Relaxed crystal structures

NiOsSb4 (P2/m), relaxed in r2SCAN:
{"group": "P2/m", "cell": {"a": 5.662, "b": 3.513, "c": 6.53, "beta": 89.77}, "sites": [["Ni", "1a", 0, 0, 0], ["Os", "1h", 0.5, 0.5, 0.5], ["Sb", "2m", 0.1904, 0, 0.3564], ["Sb", "2n", 0.2977, 0.5, 0.8645]]}

LaCo4Ni (P-6m2), relaxed in PBE:
{"group": "P-6m2", "cell": {"a": 5.02, "c": 3.995}, "sites": [["La", "1a", 0, 0, 0], ["Ni", "1c", "1/3", "2/3", 0], ["Co", "1e", "2/3", "1/3", 0], ["Co", "3k", 0.4995, 0.5005, 0.5]]}

Co4NiPd (Amm2), relaxed in r2SCAN:
{"group": "Amm2", "cell": {"a": 4.046, "b": 7.669, "c": 4.433}, "sites": [["Pd", "2a", 0, 0, 0], ["Co", "4d", 0, 0.333, -0.0022], ["Ni", "2b", 0.5, 0, 0.3431], ["Co", "4e", 0.5, 0.3217, 0.3147]]}

Co4NiZn (Amm2), relaxed in r2SCAN:
{"group": "Amm2", "cell": {"a": 4.086, "b": 7.509, "c": 4.324}, "sites": [["Zn", "2a", 0, 0, 0], ["Co", "4d", 0, 0.3328, -0.002], ["Ni", "2b", 0.5, 0, 0.3208], ["Co", "4e", 0.5, 0.3289, 0.3174]]}

Co4NiPt (C2), relaxed in r2SCAN:
{"group": "C2", "cell": {"a": 4.395, "b": 7.613, "c": 4.402, "beta": 108.96}, "sites": [["Pt", "2a", 0, 0, 0], ["Ni", "2a", 0, 0.3339, 0], ["Co", "2a", 0, 0.666, 0], ["Co", "2b", 0, 0.4983, 0.5], ["Co", "2b", 0, 0.1727, 0.5], ["Co", "2b", 0, 0.8253, 0.5]]}

ThCo4Ni (P-6m2), relaxed in r2SCAN:
{"group": "P-6m2", "cell": {"a": 4.899, "c": 4.046}, "sites": [["Th", "1a", 0, 0, 0], ["Ni", "1c", "1/3", "2/3", 0], ["Co", "1e", "2/3", "1/3", 0], ["Co", "3k", 0.4995, 0.5005, 0.5]]}

Co4NiPt (P-6), relaxed in PBE:
{"group": "P-6", "cell": {"a": 4.444, "c": 4.136}, "sites": [["Pt", "1a", 0, 0, 0], ["Ni", "1c", "1/3", "2/3", 0], ["Co", "1e", "2/3", "1/3", 0], ["Co", "3k", 0.3439, -0.0011, 0.5]]}
